Relaxed structures from a DFT study of interstitial H at the Lomer edge dislocation in Si (Fd-3m)

They can include metastable forms and reference structures, such as a clean host or a free molecule. Learned potentials proposed many of the starting structures, and made any amorphous part.

The defect in the dipole's cell (HSi560, charge +1), relaxed in r2SCAN:
561
Lattice="19.118 -19.3038 -1.9265 19.1181 19.3038 1.9234 0 0 15.3992" pbc="T T T"
Si 19.205 -17.249 -0.004
Si 21.22 -15.865 -0.003
Si 17.4 -15.836 -0.005
Si 15.895 -11.676 -0.002
Si 19.629 -11.739 -0.002
Si 23.47 -11.732 -0.003
Si 12.127 -11.55 -0.004
Si 25.449 -10.368 -0.003
Si 10.194 -10.288 -0.001
Si 14.052 -10.29 -0.002
Si 17.785 -10.317 -0.001
Si 21.552 -10.345 -0.002
Si 8.273 -6.471 -0.001
Si 12.114 -6.471 -0.001
Si 15.824 -6.31 -0.002
Si 19.527 -6.194 -0.002
Si 23.391 -6.169 -0.003
Si 27.349 -6.035 -0.002
Si 31.276 -6.035 -0.002
Si 10.193 -5.237 -0.001
Si 6.49 -5.022 -0.001
Si 13.897 -5.022 -0.001
Si 17.575 -4.815 -0.002
Si 21.391 -4.807 -0.003
Si 25.284 -4.744 -0.006
Si 33.341 -4.745 -0.006
Si 29.312 -4.572 -0.004
Si 9.003 -1.244 -0.001
Si 11.384 -1.245 -0.001
Si 5.413 -0.765 0
Si 14.973 -0.765 -0.002
Si 1.545 -0.71 -0.001
Si 18.842 -0.71 -0.002
Si 22.712 -0.668 -0.004
Si 35.912 -0.668 -0.005
Si 26.648 -0.548 -0.009
Si 31.977 -0.548 -0.009
Si 18.868 -18.591 1.923
Si 17.582 -14.484 1.923
Si 21.397 -14.495 1.923
Si 19.535 -13.105 1.923
Si 23.398 -13.134 1.922
Si 15.831 -12.988 1.924
Si 10.194 -9.008 1.924
Si 14.049 -9.007 1.924
Si 17.783 -8.982 1.923
Si 21.55 -8.955 1.923
Si 25.448 -8.934 1.922
Si 29.312 -8.927 1.922
Si 8.261 -7.745 1.924
Si 12.126 -7.744 1.924
Si 15.893 -7.621 1.924
Si 19.627 -7.561 1.923
Si 23.468 -7.57 1.922
Si 27.375 -7.484 1.922
Si 10.193 -3.992 1.924
Si 6.584 -3.722 1.924
Si 13.803 -3.722 1.924
Si 17.384 -3.46 1.923
Si 21.208 -3.438 1.922
Si 25.151 -3.351 1.919
Si 33.474 -3.351 1.919
Si 29.313 -3.113 1.925
Si 8.505 -2.477 1.924
Si 11.882 -2.478 1.924
Si 4.989 -2.098 1.925
Si 15.398 -2.097 1.923
Si 19.192 -2.053 1.923
Si 23.047 -2.021 1.92
Si 35.577 -2.021 1.92
Si 27.045 -1.904 1.908
Si 31.579 -1.904 1.908
Si 7.94 1.896 1.924
Si 12.446 1.895 1.924
Si 3.942 2.022 1.924
Si 16.446 2.022 1.923
Si 20.3 2.055 1.921
Si 24.092 2.105 1.913
Si 34.533 2.105 1.911
Si 27.61 2.506 1.862
Si 31.014 2.505 1.863
Si 10.193 3.111 1.924
Si 6.046 3.344 1.924
Si 14.34 3.343 1.924
Si 18.285 3.439 1.923
Si 22.106 3.467 1.921
Si 25.678 3.742 1.914
Si 32.946 3.742 1.914
Si 29.312 4.002 1.937
Si 8.257 7.484 1.924
Si 12.13 7.484 1.924
Si 16.036 7.571 1.924
Si 19.877 7.564 1.923
Si 23.61 7.627 1.922
Si 27.379 7.753 1.92
Si 10.194 8.927 1.924
Si 14.056 8.935 1.924
Si 17.953 8.957 1.924
Si 21.72 8.987 1.923
Si 25.454 9.013 1.922
Si 23.682 12.994 1.923
Si 16.115 13.134 1.923
Si 19.978 13.109 1.923
Si 18.114 14.497 1.923
Si 21.929 14.488 1.923
Si 21.221 -15.865 3.848
Si 15.895 -11.677 3.849
Si 19.629 -11.739 3.848
Si 23.47 -11.732 3.847
Si 25.449 -10.369 3.847
Si 10.194 -10.288 3.849
Si 14.052 -10.29 3.849
Si 17.785 -10.317 3.848
Si 21.552 -10.345 3.847
Si 8.273 -6.471 3.85
Si 12.114 -6.47 3.849
Si 15.824 -6.309 3.849
Si 19.527 -6.194 3.848
Si 23.392 -6.168 3.847
Si 27.348 -6.037 3.847
Si 31.276 -6.037 3.847
Si 10.193 -5.237 3.849
Si 6.49 -5.022 3.849
Si 13.897 -5.022 3.849
Si 17.575 -4.815 3.848
Si 21.391 -4.807 3.848
Si 25.285 -4.743 3.847
Si 33.339 -4.744 3.847
Si 29.312 -4.576 3.847
Si 9.003 -1.245 3.849
Si 11.384 -1.245 3.849
Si 5.416 -0.766 3.85
Si 14.97 -0.765 3.848
Si 1.553 -0.712 3.85
Si 18.834 -0.712 3.848
Si 22.687 -0.676 3.848
Si 35.937 -0.676 3.847
Si 26.563 -0.606 3.848
Si 32.062 -0.606 3.847
Si 7.548 0.546 3.849
Si 12.838 0.546 3.849
Si 3.611 0.669 3.85
Si 16.776 0.669 3.848
Si 20.638 0.713 3.848
H 29.312 0.687 3.847
Si 24.475 0.779 3.848
Si 34.15 0.78 3.847
Si 27.792 1.321 3.847
Si 30.831 1.32 3.848
Si 10.193 4.572 3.849
Si 6.171 4.741 3.849
Si 14.216 4.74 3.849
Si 18.109 4.809 3.849
Si 21.924 4.819 3.848
Si 25.606 5.031 3.848
Si 33.018 5.031 3.847
Si 29.312 5.26 3.847
Si 8.232 6.036 3.849
Si 12.155 6.036 3.849
Si 16.107 6.169 3.849
Si 19.972 6.198 3.849
Si 23.674 6.315 3.848
Si 27.385 6.483 3.848
Si 31.239 6.484 3.847
Si 17.956 10.347 3.849
Si 21.723 10.322 3.848
Si 25.456 10.296 3.848
Si 14.058 10.37 3.849
Si 16.038 11.733 3.849
Si 19.878 11.743 3.848
Si 23.612 11.682 3.848
Si 12.131 11.82 3.848
Si 22.121 15.843 3.848
Si 18.298 15.866 3.848
Si 20.314 17.251 3.848
Si 19.205 -17.249 3.85
Si 17.4 -15.836 3.851
Si 12.127 -11.55 3.852
Si 18.855 -18.592 5.774
Si 17.585 -14.482 5.776
Si 21.398 -14.495 5.773
Si 19.536 -13.104 5.774
Si 23.398 -13.134 5.773
Si 15.836 -12.985 5.777
Si 10.194 -9.009 5.775
Si 14.049 -9.007 5.775
Si 17.782 -8.982 5.774
Si 21.55 -8.955 5.772
Si 25.448 -8.934 5.772
Si 29.312 -8.927 5.772
Si 8.261 -7.745 5.774
Si 12.126 -7.745 5.774
Si 15.893 -7.621 5.774
Si 19.627 -7.561 5.773
Si 23.468 -7.57 5.773
Si 27.375 -7.484 5.773
Si 10.193 -3.992 5.774
Si 6.584 -3.722 5.774
Si 13.803 -3.722 5.774
Si 17.384 -3.46 5.773
Si 21.208 -3.438 5.773
Si 25.151 -3.35 5.775
Si 33.474 -3.351 5.776
Si 29.313 -3.113 5.769
Si 8.505 -2.477 5.774
Si 11.882 -2.478 5.774
Si 4.989 -2.098 5.775
Si 15.398 -2.097 5.773
Si 19.192 -2.053 5.774
Si 23.047 -2.021 5.775
Si 35.577 -2.021 5.774
Si 27.045 -1.904 5.787
Si 31.579 -1.904 5.787
Si 7.94 1.896 5.774
Si 12.446 1.895 5.774
Si 3.942 2.022 5.775
Si 16.446 2.022 5.774
Si 20.301 2.055 5.775
Si 24.092 2.104 5.784
Si 34.533 2.105 5.782
Si 27.61 2.505 5.832
Si 31.015 2.505 5.832
Si 10.193 3.111 5.774
Si 6.046 3.344 5.774
Si 14.34 3.343 5.774
Si 18.285 3.439 5.774
Si 22.106 3.467 5.776
Si 25.678 3.742 5.781
Si 32.946 3.742 5.781
Si 29.313 4.002 5.757
Si 8.257 7.484 5.774
Si 12.13 7.483 5.774
Si 16.036 7.57 5.774
Si 19.877 7.564 5.774
Si 23.61 7.627 5.774
Si 27.379 7.753 5.776
Si 10.194 8.927 5.774
Si 14.056 8.935 5.774
Si 17.953 8.957 5.774
Si 21.72 8.987 5.773
Si 25.454 9.013 5.774
Si 23.682 12.994 5.773
Si 16.114 13.135 5.774
Si 19.978 13.109 5.774
Si 18.114 14.497 5.774
Si 21.929 14.488 5.773
Si 19.204 -17.249 7.699
Si 21.219 -15.866 7.698
Si 17.396 -15.84 7.699
Si 15.896 -11.675 7.702
Si 19.63 -11.738 7.699
Si 23.47 -11.732 7.697
Si 12.124 -11.555 7.699
Si 25.45 -10.368 7.698
Si 10.194 -10.289 7.699
Si 14.049 -10.293 7.698
Si 17.786 -10.316 7.7
Si 21.553 -10.345 7.698
Si 8.273 -6.471 7.699
Si 12.114 -6.471 7.699
Si 15.824 -6.31 7.699
Si 19.527 -6.194 7.697
Si 23.391 -6.169 7.698
Si 27.349 -6.035 7.697
Si 31.276 -6.035 7.697
Si 10.193 -5.237 7.699
Si 6.49 -5.022 7.699
Si 13.897 -5.022 7.699
Si 17.575 -4.816 7.698
Si 21.391 -4.807 7.698
Si 25.284 -4.744 7.701
Si 33.341 -4.745 7.701
Si 29.312 -4.572 7.699
Si 9.003 -1.244 7.699
Si 11.384 -1.245 7.699
Si 5.413 -0.765 7.7
Si 14.973 -0.765 7.698
Si 1.545 -0.71 7.7
Si 18.842 -0.71 7.699
Si 22.712 -0.669 7.7
Si 35.912 -0.668 7.698
Si 26.648 -0.548 7.704
Si 31.977 -0.548 7.704
Si 7.547 0.546 7.699
Si 12.839 0.546 7.699
Si 3.607 0.669 7.7
Si 16.78 0.669 7.699
Si 20.65 0.712 7.699
Si 24.518 0.766 7.703
Si 34.107 0.767 7.702
Si 28.122 1.226 7.719
Si 30.503 1.226 7.72
Si 10.193 4.572 7.699
Si 6.171 4.741 7.699
Si 14.216 4.741 7.699
Si 18.107 4.809 7.699
Si 21.921 4.821 7.702
Si 25.599 5.037 7.708
Si 33.025 5.037 7.708
Si 29.312 5.236 7.697
Si 8.232 6.036 7.699
Si 12.154 6.036 7.699
Si 16.106 6.169 7.699
Si 19.97 6.199 7.699
Si 23.67 6.319 7.701
Si 27.392 6.474 7.697
Si 31.233 6.474 7.696
Si 17.956 10.347 7.699
Si 21.723 10.322 7.698
Si 25.456 10.296 7.699
Si 14.058 10.37 7.699
Si 16.038 11.733 7.699
Si 19.878 11.742 7.698
Si 23.612 11.682 7.698
Si 12.131 11.82 7.699
Si 22.121 15.843 7.699
Si 18.298 15.866 7.699
Si 20.314 17.251 7.699
Si 18.853 -18.593 9.623
Si 17.583 -14.484 9.623
Si 21.397 -14.495 9.622
Si 19.535 -13.106 9.622
Si 23.398 -13.134 9.622
Si 15.829 -12.992 9.623
Si 10.194 -9.009 9.624
Si 14.047 -9.01 9.623
Si 17.784 -8.98 9.623
Si 21.55 -8.955 9.623
Si 25.449 -8.933 9.622
Si 29.312 -8.926 9.622
Si 8.261 -7.745 9.624
Si 12.125 -7.745 9.624
Si 15.892 -7.623 9.623
Si 19.628 -7.56 9.623
Si 23.468 -7.57 9.623
Si 27.376 -7.482 9.622
Si 10.193 -3.992 9.624
Si 6.584 -3.722 9.624
Si 13.804 -3.721 9.623
Si 17.385 -3.459 9.623
Si 21.21 -3.437 9.623
Si 25.157 -3.344 9.623
Si 33.468 -3.344 9.623
Si 29.313 -3.11 9.623
Si 8.505 -2.477 9.623
Si 11.882 -2.477 9.624
Si 4.987 -2.098 9.624
Si 15.399 -2.097 9.623
Si 19.194 -2.053 9.623
Si 23.051 -2.022 9.624
Si 35.573 -2.021 9.623
Si 27.054 -1.899 9.626
Si 31.571 -1.899 9.625
Si 7.94 1.895 9.624
Si 12.447 1.895 9.624
Si 3.941 2.022 9.624
Si 16.447 2.022 9.623
Si 20.303 2.055 9.624
Si 24.097 2.101 9.626
Si 34.528 2.102 9.625
Si 27.621 2.481 9.629
Si 31.003 2.481 9.63
Si 10.193 3.111 9.624
Si 6.046 3.344 9.624
Si 14.341 3.343 9.624
Si 18.286 3.438 9.624
Si 22.11 3.463 9.624
Si 25.696 3.722 9.624
Si 32.928 3.722 9.623
Si 29.312 3.992 9.623
Si 8.258 7.484 9.624
Si 12.13 7.484 9.624
Si 16.035 7.571 9.624
Si 19.876 7.565 9.624
Si 23.609 7.628 9.626
Si 27.382 7.748 9.623
Si 10.194 8.927 9.624
Si 14.056 8.935 9.624
Si 17.953 8.958 9.624
Si 21.72 8.988 9.624
Si 25.456 9.01 9.622
Si 23.682 12.994 9.623
Si 16.115 13.134 9.625
Si 19.978 13.109 9.623
Si 18.114 14.497 9.624
Si 21.929 14.487 9.624
Si 19.204 -17.249 11.547
Si 21.219 -15.866 11.547
Si 17.396 -15.84 11.546
Si 15.896 -11.675 11.545
Si 19.63 -11.738 11.547
Si 23.47 -11.732 11.547
Si 12.124 -11.555 11.548
Si 25.45 -10.368 11.547
Si 10.194 -10.289 11.548
Si 14.049 -10.293 11.549
Si 17.786 -10.316 11.547
Si 21.552 -10.345 11.547
Si 8.273 -6.471 11.549
Si 12.114 -6.47 11.548
Si 15.824 -6.31 11.548
Si 19.528 -6.194 11.548
Si 23.393 -6.167 11.547
Si 27.349 -6.034 11.547
Si 31.275 -6.035 11.547
Si 10.193 -5.237 11.549
Si 6.49 -5.022 11.549
Si 13.897 -5.022 11.548
Si 17.576 -4.815 11.547
Si 21.392 -4.807 11.548
Si 25.286 -4.742 11.547
Si 33.339 -4.742 11.547
Si 29.312 -4.573 11.547
Si 9.003 -1.244 11.548
Si 11.384 -1.244 11.549
Si 5.413 -0.765 11.549
Si 14.973 -0.765 11.548
Si 1.544 -0.71 11.549
Si 18.844 -0.71 11.548
Si 22.716 -0.668 11.548
Si 35.909 -0.667 11.546
Si 26.658 -0.545 11.547
Si 31.967 -0.545 11.547
Si 7.547 0.545 11.549
Si 12.84 0.546 11.548
Si 3.606 0.668 11.549
Si 16.78 0.669 11.548
Si 20.652 0.711 11.548
Si 24.524 0.765 11.548
Si 34.102 0.766 11.546
Si 28.121 1.24 11.547
Si 30.503 1.239 11.547
Si 10.193 4.572 11.549
Si 6.171 4.741 11.549
Si 14.216 4.741 11.549
Si 18.108 4.809 11.548
Si 21.923 4.819 11.548
Si 25.606 5.025 11.547
Si 33.018 5.026 11.547
Si 29.312 5.242 11.547
Si 8.232 6.036 11.549
Si 12.155 6.036 11.549
Si 16.107 6.169 11.549
Si 19.972 6.197 11.548
Si 23.677 6.311 11.547
Si 27.39 6.473 11.547
Si 31.234 6.473 11.547
Si 17.956 10.348 11.549
Si 21.722 10.324 11.548
Si 25.458 10.293 11.548
Si 14.057 10.37 11.548
Si 16.038 11.733 11.55
Si 19.877 11.743 11.548
Si 23.614 11.681 11.548
Si 12.13 11.821 11.549
Si 22.12 15.844 11.548
Si 18.295 15.867 11.549
Si 20.311 17.251 11.548
Si 18.855 -18.592 13.472
Si 17.585 -14.482 13.469
Si 21.398 -14.495 13.471
Si 19.536 -13.104 13.471
Si 23.398 -13.134 13.472
Si 15.836 -12.985 13.47
Si 10.194 -9.009 13.473
Si 14.049 -9.007 13.472
Si 17.782 -8.982 13.472
Si 21.55 -8.955 13.472
Si 25.448 -8.933 13.472
Si 29.312 -8.926 13.472
Si 8.261 -7.745 13.474
Si 12.126 -7.745 13.473
Si 15.893 -7.621 13.473
Si 19.627 -7.561 13.472
Si 23.468 -7.57 13.471
Si 27.376 -7.483 13.472
Si 10.193 -3.992 13.473
Si 6.583 -3.722 13.474
Si 13.804 -3.721 13.473
Si 17.385 -3.46 13.472
Si 21.211 -3.436 13.472
Si 25.157 -3.344 13.471
Si 33.468 -3.344 13.471
Si 29.313 -3.11 13.471
Si 8.505 -2.477 13.473
Si 11.882 -2.477 13.474
Si 4.987 -2.098 13.474
Si 15.399 -2.097 13.473
Si 19.194 -2.053 13.472
Si 23.051 -2.021 13.471
Si 35.573 -2.021 13.47
Si 27.054 -1.899 13.469
Si 31.571 -1.899 13.468
Si 7.94 1.895 13.473
Si 12.447 1.895 13.473
Si 3.941 2.022 13.474
Si 16.447 2.022 13.473
Si 20.303 2.055 13.472
Si 24.097 2.101 13.47
Si 34.528 2.102 13.468
Si 27.621 2.481 13.464
Si 31.003 2.481 13.465
Si 10.193 3.111 13.473
Si 6.046 3.344 13.473
Si 14.341 3.343 13.473
Si 18.286 3.438 13.473
Si 22.11 3.463 13.472
Si 25.696 3.722 13.471
Si 32.928 3.722 13.47
Si 29.312 3.992 13.471
Si 8.258 7.484 13.473
Si 12.13 7.484 13.473
Si 16.035 7.571 13.473
Si 19.877 7.565 13.472
Si 23.609 7.628 13.469
Si 27.382 7.748 13.472
Si 10.194 8.928 13.473
Si 14.055 8.935 13.473
Si 17.953 8.957 13.473
Si 21.72 8.988 13.471
Si 25.456 9.01 13.473
Si 23.682 12.994 13.472
Si 16.113 13.136 13.474
Si 19.977 13.109 13.473
Si 18.113 14.497 13.473
Si 21.929 14.488 13.473
Si 7.547 0.546 15.398
Si 12.839 0.546 15.398
Si 3.607 0.669 15.399
Si 16.78 0.669 15.397
Si 20.65 0.711 15.396
Si 24.518 0.766 15.392
Si 34.107 0.767 15.391
Si 28.122 1.226 15.374
Si 30.503 1.226 15.375
Si 10.193 4.573 15.398
Si 6.171 4.741 15.398
Si 14.216 4.741 15.398
Si 18.107 4.809 15.397
Si 21.921 4.821 15.395
Si 25.599 5.037 15.386
Si 33.025 5.037 15.386
Si 29.312 5.236 15.397
Si 8.232 6.036 15.398
Si 12.154 6.036 15.398
Si 16.106 6.169 15.398
Si 19.97 6.199 15.397
Si 23.67 6.319 15.394
Si 27.392 6.474 15.398
Si 31.233 6.474 15.397
Si 17.956 10.347 15.398
Si 21.723 10.322 15.397
Si 25.456 10.296 15.396
Si 14.057 10.37 15.399
Si 16.038 11.733 15.398
Si 19.878 11.742 15.398
Si 23.612 11.682 15.397
Si 12.13 11.821 15.398
Si 22.12 15.843 15.398
Si 18.295 15.867 15.398
Si 20.311 17.251 15.397
